Relaxed structures from a DFT study of the aqueous cleavage of the Si-O bond of Si(OSiH3)2(OH)-OSiH3 (a cluster model of SiO2) by NH3; 3 further explicit waters

They can include metastable forms and fragments. Learned potentials proposed many of the starting structures.

The reactants' complex (19 H, 1 N, 7 O and 4 Si atoms, singlet), relaxed in B3LYP-D4 in a continuum of water:
31
pbc="F F F"
O 0.046 0.2 0.44
Si 0.66 0.877 -0.86
O 2.304 0.852 -0.856
Si 3.543 0.365 0.112
O 0.22 2.448 -1.03
Si -0.444 3.71 -0.212
O 0.198 0.128 -2.247
Si -0.73 -1.12 -2.78
N 0.359 -2.383 1.053
O 0.454 1.401 2.795
O -2.417 -2.94 0.689
O -2.572 -0.216 0.621
H 0.689 -2.521 2.013
H 4.791 0.423 -0.684
H 3.318 -1.024 0.584
H 3.664 1.261 1.288
H 0.575 4.357 0.651
H -1.574 3.248 0.63
H -0.937 4.69 -1.208
H -0.404 -1.353 -4.206
H -2.17 -0.787 -2.65
H -0.446 -2.349 -1.998
H -2.981 0.151 -0.177
H 0.313 -1.338 0.819
H -0.603 -2.77 0.947
H 0.287 0.955 1.919
H -0.373 1.864 2.994
H 0.998 -2.86 0.41
H -2.568 -1.963 0.604
H -2.602 -3.302 -0.191
H -1.596 -0.006 0.534

The products' complex (19 H, 1 N, 7 O and 4 Si atoms, singlet), relaxed in B3LYP-D4 in a continuum of water:
31
pbc="F F F"
O 3.054 0.223 0.147
Si 1.505 -0.351 -0.134
O 1.242 -2 -0.061
Si 0.764 -2.955 1.195
O 0.898 -0.086 1.459
Si 0.978 0.723 2.862
O -1.924 1.455 0.399
Si -2.711 0.221 1.177
N 2.175 -0.681 -1.978
O 0.369 0.62 -0.879
O -2.794 2.264 -1.984
O -0.805 0.92 -3.294
H 3.24 0.513 1.051
H 1.681 -2.84 2.355
H 0.811 -4.352 0.696
H -0.621 -2.66 1.632
H 0.164 1.966 2.831
H 0.488 -0.136 3.968
H 2.39 1.11 3.153
H -2.132 0.118 2.534
H -4.164 0.514 1.273
H -2.53 -1.065 0.458
H -3.658 1.9 -2.234
H -0.283 0.783 -2.462
H 1.46 -1.115 -2.568
H 2.467 0.181 -2.447
H -0.345 0.966 -0.298
H 2.983 -1.309 -1.979
H -2.135 1.796 -2.558
H -0.256 1.497 -3.846
H -2.311 1.778 -0.467

An intermediate (19 H, 1 N, 7 O and 4 Si atoms, singlet), relaxed in B3LYP-D4 in a continuum of water:
31
pbc="F F F"
O 0.337 0.924 1.174
Si 0.436 -0.44 0.247
O -0.796 -0.794 -0.848
Si -1.889 -2.043 -0.771
O -0.246 -1.454 1.474
Si -0.878 -1.252 2.962
O 1.835 -1.348 0.154
Si 2.319 -2.672 1.011
N 1.247 0.621 -1.247
O 0.964 3.433 0.331
O -2.069 1.408 -2.063
O -0.503 3.65 -1.962
H 0.612 1.809 0.831
H -2.601 -2.028 -2.072
H -1.207 -3.347 -0.61
H -2.883 -1.85 0.31
H -2.048 -0.333 2.954
H -1.334 -2.579 3.449
H 0.121 -0.722 3.927
H 3.684 -3.001 0.528
H 1.44 -3.841 0.768
H 2.391 -2.4 2.467
H 0.667 1.399 -1.573
H 2.153 1.02 -0.983
H 1.419 0.017 -2.055
H 0.485 3.553 -0.528
H 1.901 3.556 0.118
H -1.61 0.647 -1.644
H -2.866 1.541 -1.528
H -0.003 3.677 -2.791
H -1.077 2.846 -2.03

An intermediate (19 H, 1 N, 7 O and 4 Si atoms, singlet), relaxed in B3LYP-D4 in a continuum of water:
31
pbc="F F F"
O -0.934 0.138 1.427
Si -0.031 -0.157 -0.034
O -1.079 -1.358 -0.7
Si -1.277 -2.932 -0.329
O 0.982 -0.047 -1.445
Si 0.887 -0.729 -2.922
O 1.029 -1.244 0.79
Si 2.528 -1.791 0.462
N -1.202 1.204 -0.842
O -2.315 2.289 2.191
O 1.129 1.376 0.564
O -0.03 3.561 1.481
H -0.894 3.221 1.832
H -1.616 -3.135 1.105
H -0.077 -3.754 -0.633
H -2.404 -3.455 -1.147
H 2.08 -0.301 -3.698
H -0.328 -0.269 -3.653
H 0.866 -2.213 -2.894
H 2.606 -2.56 -0.808
H 2.928 -2.703 1.566
H 3.529 -0.693 0.39
H 0.423 3.956 2.241
H -1.378 0.998 -1.828
H -0.825 2.155 -0.805
H -1.853 1.435 1.964
H -2.517 2.233 3.137
H -2.116 1.23 -0.382
H 0.706 2.206 0.946
H 1.718 1.66 -0.153
H -0.534 -0.321 2.178

An intermediate (19 H, 1 N, 7 O and 4 Si atoms, singlet), relaxed in B3LYP-D4 in a continuum of water:
31
pbc="F F F"
O 0.957 -0.072 -1.052
Si 0.245 0.288 0.501
O -0.204 -1.365 0.805
Si 0.484 -2.592 1.628
O -1.61 0.228 -0.348
Si -2.43 -1.229 -0.546
O 1.691 0.21 1.44
Si 3.263 0.328 1.03
N -0.726 0.796 2.123
O 0.239 1.974 0.153
O -2.075 1.991 -2.208
O 0.295 1.262 -3.285
H 1.041 -1.02 -1.222
H 1.839 -2.928 1.117
H -0.386 -3.785 1.464
H 0.593 -2.293 3.081
H -1.669 -2.231 -1.319
H -2.904 -1.756 0.748
H -3.62 -0.849 -1.353
H 3.55 1.555 0.238
H 3.738 -0.842 0.245
H 4.063 0.39 2.282
H -1.231 1.816 -2.704
H -1.723 0.946 1.952
H -0.354 1.669 2.506
H -0.651 0.09 2.86
H 0.638 2.19 -0.699
H 0.213 0.635 -4.02
H -1.818 0.971 -1.005
H -2.014 2.913 -1.912
H 0.566 0.714 -2.497

An intermediate (19 H, 1 N, 7 O and 4 Si atoms, singlet), relaxed in B3LYP-D4 in a continuum of water:
31
pbc="F F F"
O -1.299 0.029 1.265
Si -0.072 0.466 0.139
O 0.924 0.657 -1.267
Si 1.971 1.797 -1.779
O 0.352 1.999 0.799
Si -0.02 2.733 2.203
O -0.619 -1.192 -0.939
Si 0.222 -1.65 -2.322
N -1.536 1.319 -0.861
O 1.106 -0.505 0.982
O -1.659 -3.149 0.435
O 0.548 -2.929 1.968
H -0.991 -0.578 1.95
H 2.547 1.328 -3.066
H 3.087 2.014 -0.822
H 1.299 3.102 -2.02
H 0.292 1.89 3.388
H 0.783 3.98 2.3
H -1.458 3.111 2.277
H -0.366 -2.971 -2.67
H -0.043 -0.72 -3.436
H 1.667 -1.847 -2.088
H -2.455 -2.892 0.925
H 0.793 -2.021 1.634
H -2.237 1.711 -0.226
H -1.203 2.087 -1.449
H 1.966 -0.523 0.542
H -2.028 0.664 -1.474
H -0.925 -3.157 1.107
H 0.454 -2.836 2.927
H -1.099 -1.918 -0.421
